Relaxed structures: Zr2BTe

Films of Zr2BTe with (11-20) faces were cut to different thicknesses. Each has the bulk's composition, and bare surfaces. Indices refer to the conventional cell of the ordered crystal (P63/mmc). The in-plane lattice was held at the bulk's, and all atoms relaxed.

Zr2BTe (P63/mmc), relaxed in PBEsol:
{"group": "P6_3/mmc", "cell": {"a": 3.607, "c": 13.279}, "sites": [["B", "2a", 0, 0, 0], ["Te", "2c", "1/3", "2/3", 0.25], ["Zr", "4f", "1/3", "2/3", 0.5942]]}

The (11-20) surface of Zr2BTe (P63/mmc), 3.6 Å film, relaxed in PBEsol:
16
Lattice="13.2787 0 0 0 6.2477 0 0 0 14.8037" pbc="T T F"
Te 9.959 0.287 5.607
Te 3.32 5.961 5.607
B 0 3.124 6.931
B 6.639 3.124 6.931
Zr 1.569 1.482 7.249
Zr 5.07 1.482 7.249
Zr 8.209 4.766 7.249
Zr 11.709 4.766 7.249
Zr 8.209 1.642 7.554
Zr 11.709 1.642 7.554
Zr 1.569 4.605 7.554
Zr 5.07 4.605 7.554
B 0 0 7.873
B 6.639 0 7.873
Te 3.32 2.837 9.197
Te 9.959 3.411 9.197

The (11-20) surface of Zr2BTe (P63/mmc), 3.6 Å film, relaxed in r2SCAN:
16
Lattice="13.3704 0 0 0 6.343 0 0 0 14.8037" pbc="T T F"
Te 10.028 0.053 5.596
Te 3.343 6.29 5.596
B 0 3.172 6.928
B 6.685 3.172 6.928
Zr 1.564 1.57 7.373
Zr 5.121 1.57 7.373
Zr 8.249 1.601 7.431
Zr 11.807 1.601 7.431
Zr 1.564 4.742 7.431
Zr 5.121 4.742 7.431
Zr 8.249 4.773 7.373
Zr 11.807 4.773 7.373
B 0 0 7.876
B 6.685 0 7.876
Te 3.343 3.118 9.208
Te 10.028 3.225 9.208

The (11-20) surface of Zr2BTe (P63/mmc), 5.4 Å film, relaxed in PBEsol:
24
Lattice="13.2787 0 0 0 6.2477 0 0 0 16.6074" pbc="T T F"
Te 9.959 0.865 6.171
Te 3.32 5.383 6.171
Zr 1.181 1.113 6.639
Zr 5.458 1.113 6.639
Zr 7.821 5.134 6.639
Zr 12.097 5.134 6.639
B 0 3.124 6.727
B 6.639 3.124 6.727
B 0 0 8.304
B 6.639 0 8.304
Zr 7.975 2.04 8.304
Zr 11.943 2.04 8.304
Te 3.32 2.087 8.304
Zr 1.335 4.207 8.304
Zr 5.304 4.207 8.304
Te 9.959 4.16 8.304
B 0 3.124 9.88
B 6.639 3.124 9.88
Zr 1.181 1.113 9.969
Zr 5.458 1.113 9.969
Zr 7.821 5.134 9.969
Zr 12.097 5.134 9.969
Te 9.959 0.865 10.436
Te 3.32 5.383 10.436

The (11-20) surface of Zr2BTe (P63/mmc), 5.4 Å film, relaxed in r2SCAN:
24
Lattice="13.3704 0 0 0 6.343 0 0 0 16.6074" pbc="T T F"
Te 10.028 0.801 6.051
Te 3.343 5.542 6.051
Zr 1.179 1.162 6.624
Zr 5.506 1.162 6.624
Zr 7.864 5.181 6.624
Zr 12.192 5.181 6.624
B 0 3.172 6.715
B 6.685 3.172 6.715
B 0 0 8.304
B 6.685 0 8.304
Zr 8.009 2.09 8.304
Zr 12.047 2.09 8.304
Te 3.343 2.16 8.304
Te 10.028 4.183 8.304
Zr 1.323 4.253 8.304
Zr 5.362 4.253 8.304
B 0 3.172 9.893
B 6.685 3.172 9.893
Zr 1.179 1.162 9.983
Zr 5.506 1.162 9.983
Zr 7.864 5.181 9.983
Zr 12.192 5.181 9.983
Te 10.028 0.801 10.557
Te 3.343 5.542 10.557

The (11-20) surface of Zr2BTe (P63/mmc), 7.2 Å film, relaxed in PBEsol:
32
Lattice="13.2787 0 0 0 6.2477 0 0 0 18.4111" pbc="T T F"
Te 9.959 0.896 6.139
Te 3.32 5.351 6.139
B 0 3.124 6.734
B 6.639 3.124 6.734
Zr 1.229 1.105 6.758
Zr 5.41 1.105 6.758
Zr 7.868 5.142 6.758
Zr 12.05 5.142 6.758
Zr 7.946 2.026 8.244
Zr 11.972 2.026 8.244
Zr 1.306 4.222 8.244
Zr 5.333 4.222 8.244
B 0 0 8.326
B 6.639 0 8.326
Te 3.32 2.14 8.311
Te 9.959 4.108 8.311
Te 9.959 0.984 10.1
B 0 3.124 10.085
B 6.639 3.124 10.085
Te 3.32 5.264 10.1
Zr 1.306 1.098 10.167
Zr 5.333 1.098 10.167
Zr 7.946 5.15 10.167
Zr 11.972 5.15 10.167
B 0 0 11.677
B 6.639 0 11.677
Zr 7.868 2.019 11.653
Zr 12.05 2.019 11.653
Zr 1.229 4.229 11.653
Zr 5.41 4.229 11.653
Te 3.32 2.228 12.272
Te 9.959 4.02 12.272

The (11-20) surface of Zr2BTe (P63/mmc), 7.2 Å film, relaxed in r2SCAN:
32
Lattice="13.3704 0 0 0 6.343 0 0 0 18.4111" pbc="T T F"
Te 10.028 0.857 6.021
Te 3.343 5.486 6.021
Zr 1.242 1.148 6.745
Zr 5.443 1.148 6.745
B 0 3.172 6.719
B 6.685 3.172 6.719
Zr 7.927 5.195 6.745
Zr 12.129 5.195 6.745
Zr 7.992 2.05 8.228
Zr 12.063 2.05 8.228
Zr 1.307 4.293 8.228
Zr 5.378 4.293 8.228
B 0 0 8.295
B 6.685 0 8.295
Te 3.343 2.201 8.305
Te 10.028 4.142 8.305
Te 10.028 0.97 10.106
B 0 3.172 10.116
B 6.685 3.172 10.116
Te 3.343 5.373 10.106
Zr 1.307 1.121 10.183
Zr 5.378 1.121 10.183
Zr 7.992 5.222 10.183
Zr 12.063 5.222 10.183
B 0 0 11.692
B 6.685 0 11.692
Zr 7.927 2.024 11.666
Zr 12.129 2.024 11.666
Zr 1.242 4.319 11.666
Zr 5.443 4.319 11.666
Te 3.343 2.315 12.39
Te 10.028 4.028 12.39

The (11-20) surface of Zr2BTe (P63/mmc), 9.0 Å film, relaxed in PBEsol:
40
Lattice="13.2787 0 0 0 6.2477 0 0 0 20.2148" pbc="T T F"
Te 9.959 0.861 6.126
Te 3.32 5.386 6.126
Zr 1.23 1.122 6.704
Zr 5.41 1.122 6.704
B 0 3.124 6.707
B 6.639 3.124 6.707
Zr 7.869 5.126 6.704
Zr 12.049 5.126 6.704
B 0 0 8.289
B 6.639 0 8.289
Te 3.32 2.123 8.286
Zr 7.921 2.068 8.303
Zr 11.997 2.068 8.303
Te 9.959 4.125 8.286
Zr 1.282 4.18 8.303
Zr 5.358 4.18 8.303
Te 9.959 0.99 10.107
Zr 1.235 1.063 10.107
Zr 5.405 1.063 10.107
B 0 3.124 10.107
B 6.639 3.124 10.107
Zr 7.874 5.184 10.107
Zr 12.044 5.184 10.107
Te 3.32 5.258 10.107
B 0 0 11.925
B 6.639 0 11.925
Te 3.32 2.123 11.929
Zr 7.921 2.068 11.912
Zr 11.997 2.068 11.912
Te 9.959 4.125 11.929
Zr 1.282 4.18 11.912
Zr 5.358 4.18 11.912
Zr 1.23 1.122 13.511
Zr 5.41 1.122 13.511
B 0 3.124 13.507
B 6.639 3.124 13.507
Zr 7.869 5.126 13.511
Zr 12.049 5.126 13.511
Te 9.959 0.861 14.089
Te 3.32 5.386 14.089

The (11-20) surface of Zr2BTe (P63/mmc), 9.0 Å film, relaxed in r2SCAN:
40
Lattice="13.3704 0 0 0 6.343 0 0 0 20.2148" pbc="T T F"
Te 10.028 0.797 5.949
Te 3.343 5.546 5.949
Zr 1.236 1.167 6.675
Zr 5.449 1.167 6.675
B 0 3.172 6.691
B 6.685 3.172 6.691
Zr 7.921 5.176 6.675
Zr 12.134 5.176 6.675
B 0 0 8.252
B 6.685 0 8.252
Zr 7.962 2.101 8.288
Zr 12.093 2.101 8.288
Te 3.343 2.184 8.255
Zr 1.277 4.242 8.288
Zr 5.408 4.242 8.288
Te 10.028 4.159 8.255
Te 10.028 0.992 10.107
Zr 1.236 1.081 10.107
Zr 5.449 1.081 10.107
B 0 3.172 10.107
B 6.685 3.172 10.107
Zr 7.921 5.262 10.107
Zr 12.134 5.262 10.107
Te 3.343 5.351 10.107
Zr 7.962 2.101 11.927
Zr 12.093 2.101 11.927
Zr 1.277 4.242 11.927
Zr 5.408 4.242 11.927
B 0 0 11.963
B 6.685 0 11.963
Te 3.343 2.184 11.96
Te 10.028 4.159 11.96
Zr 1.236 1.167 13.539
Zr 5.449 1.167 13.539
B 0 3.172 13.524
B 6.685 3.172 13.524
Zr 7.921 5.176 13.539
Zr 12.134 5.176 13.539
Te 10.028 0.797 14.266
Te 3.343 5.546 14.266
